Relaxed surfaces of PtZnSi (F-43m)

Miller indices refer to the conventional cell with roughly a = 5.8 Å. A slab's termination, or an adsorbate's site, needn't be the most stable one. Unless it was free, the lattice is the bulk crystal's, which may come from another functional.

A (111) slab (5 Pt, 5 Si and 5 Zn atoms), relaxed in r2SCAN with the first 5 atoms held:
15
Lattice="4.1038 0 0 -2.0519 3.554 0 0 0 29.2985" pbc="T T F"
Si 2.052 1.185 12.136
Zn 0 2.369 13.812
Pt 2.052 1.185 14.649
Si 0 0 15.487
Zn 2.052 1.185 17.162
Zn 2.052 1.185 7.353
Pt 0 0 8.083
Si 0 2.369 8.735
Zn 0 0 10.566
Pt 0 2.369 11.281
Pt 0 0 17.988
Si 0 2.369 18.852
Zn 0 0 20.503
Pt 0 2.369 21.349
Si 2.052 1.185 21.91

A (331) slab (20 Pt, 20 Si and 20 Zn atoms), relaxed in r2SCAN with the first 22 atoms held:
60
Lattice="4.1038 0 0 0 17.8883 0 0 0 27.5346" pbc="T T F"
Pt 0 0.941 11.437
Pt 2.052 9.886 11.437
Si 0 8.473 11.77
Si 2.052 17.418 11.77
Zn 0 5.649 12.436
Zn 2.052 14.593 12.436
Pt 2.052 4.237 12.769
Pt 0 13.181 12.769
Si 0 2.824 13.102
Si 2.052 11.769 13.102
Zn 0 0 13.767
Zn 2.052 8.944 13.767
Pt 0 7.532 14.1
Pt 2.052 16.476 14.1
Si 2.052 6.12 14.433
Si 0 15.064 14.433
Zn 2.052 3.295 15.099
Zn 0 12.239 15.099
Pt 0 1.883 15.432
Pt 2.052 10.827 15.432
Si 2.052 0.471 15.765
Si 0 9.415 15.765
Zn 2.052 1.062 7.427
Pt 0 17.497 7.571
Pt 2.052 9.22 7.715
Si 2.052 16.28 7.764
Si 0 8.089 8.067
Zn 2.052 13.653 8.139
Zn 0 4.495 8.651
Pt 0 12.204 8.819
Pt 2.052 3.098 8.875
Si 0 1.707 8.987
Si 2.052 11.005 9.201
Zn 2.052 7.947 9.892
Pt 0 6.58 10.004
Zn 0 16.82 9.96
Pt 2.052 15.356 10.058
Si 2.052 5.143 10.384
Si 0 14.016 10.423
Zn 2.052 2.317 11.206
Zn 0 11.276 11.155
Zn 0 6.812 16.517
Zn 2.052 15.68 16.509
Pt 2.052 5.27 16.729
Pt 0 14.186 16.735
Si 0 3.906 16.855
Si 2.052 12.798 16.909
Zn 2.052 9.859 17.738
Zn 0 1.094 17.849
Pt 2.052 17.578 18.162
Si 0 16.162 18.326
Si 2.052 7.175 18.43
Pt 0 8.542 18.426
Pt 0 3.284 19.149
Pt 2.052 12.018 19.141
Si 2.052 1.955 19.263
Zn 0 13.686 19.286
Si 0 10.807 19.353
Zn 2.052 4.733 19.484
Zn 0 6.119 19.558

A (110) slab (16 Pt, 16 Si and 16 Zn atoms), relaxed in r2SCAN:
48
Lattice="4.1038 0 0 0 11.6074 0 0 0 30.6354" pbc="T T F"
Si 2.052 10.268 7.53
Zn 2.052 1.294 7.71
Pt 0 11.424 7.857
Pt 2.052 8.114 8.519
Si 0 6.955 8.976
Zn 0 4.526 9.116
Si 0 1.794 9.263
Pt 2.052 3.093 9.504
Zn 0 9.475 9.457
Zn 2.052 7.586 10.992
Pt 0 11.517 10.984
Zn 2.052 1.354 11.319
Pt 0 6.039 11.322
Si 2.052 10.212 11.35
Si 2.052 4.621 11.359
Si 0 1.483 13.198
Pt 2.052 2.962 13.231
Zn 0 10.221 13.178
Zn 0 4.429 13.288
Pt 2.052 8.719 13.313
Si 0 7.306 13.367
Pt 0 0.017 15.242
Zn 2.052 1.47 15.264
Si 2.052 4.385 15.316
Si 2.052 10.189 15.32
Pt 0 5.821 15.394
Zn 2.052 7.274 15.372
Si 0 1.502 17.269
Pt 2.052 2.915 17.322
Zn 0 10.232 17.347
Si 0 7.287 17.437
Pt 2.052 8.766 17.405
Zn 0 4.417 17.457
Pt 0 0.235 19.313
Si 2.052 4.408 19.286
Zn 2.052 7.157 19.316
Si 2.052 10.424 19.277
Zn 2.052 1.783 19.643
Pt 0 5.713 19.652
Pt 2.052 8.897 21.131
Zn 0 3.671 21.179
Si 0 7.598 21.372
Zn 0 10.33 21.519
Si 0 1.151 21.66
Pt 2.052 2.31 22.117
Pt 0 5.621 22.778
Zn 2.052 7.097 22.925
Si 2.052 4.465 23.106

A (210) slab (20 Pt, 20 Si and 20 Zn atoms), relaxed in r2SCAN with the first 22 atoms held:
60
Lattice="7.1081 0 0 -2.3694 10.5961 0 0 0 27.1975" pbc="T T F"
Zn 0 1.589 11.652
Si 1.185 4.238 11.652
Zn 2.369 6.887 11.652
Si 3.554 9.536 11.652
Pt 4.739 1.06 12.301
Pt 0 6.358 12.301
Si 2.369 0.53 12.95
Zn 3.554 3.179 12.95
Si 4.739 5.828 12.95
Zn -1.185 8.477 12.95
Pt 1.185 2.649 13.599
Pt 3.554 7.947 13.599
Si 5.923 2.119 14.248
Zn 0 4.768 14.248
Si 1.185 7.417 14.248
Zn 2.369 10.066 14.248
Pt 4.739 4.238 14.897
Pt 0 9.536 14.897
Zn 1.185 1.06 15.545
Si 2.369 3.709 15.545
Zn 3.554 6.358 15.545
Si 4.739 9.007 15.545
Zn 5.164 3.413 7.455
Pt 6.538 1.165 7.91
Si -0.201 4.963 7.928
Zn 1.454 6.669 8.116
Si 2.411 10.346 8.124
Pt 3.64 1.793 8.562
Zn 2.427 4.133 8.594
Pt -1.156 7.049 8.687
Zn 4.836 9.383 8.698
Si 1.386 1.2 9.231
Si 3.706 6.438 9.224
Pt 2.442 8.489 9.595
Pt 0.13 3.236 9.666
Zn 5.914 5.225 10.439
Si 0.113 8.002 10.43
Zn 1.179 10.58 10.377
Si 4.842 2.676 10.456
Pt 3.51 4.726 10.985
Pt -1.187 10.024 10.988
Pt 5.917 0.482 16.207
Pt 1.156 5.774 16.249
Si 3.529 0.079 16.75
Si 5.859 5.467 16.717
Zn 4.748 2.628 16.789
Zn -0.049 7.92 16.808
Pt 2.387 2.23 17.537
Pt 4.638 7.522 17.589
Si 0.035 1.775 17.908
Si 2.282 7.138 18.018
Pt 6.185 3.91 18.452
Zn 1.68 4.545 18.505
Pt 1.196 9.197 18.652
Zn 3.651 9.94 18.691
Zn 4.065 5.566 19.085
Si -1.087 8.691 19.079
Pt 1.235 0.345 19.305
Si 4.02 3.185 19.262
Zn 3.783 0.86 19.708
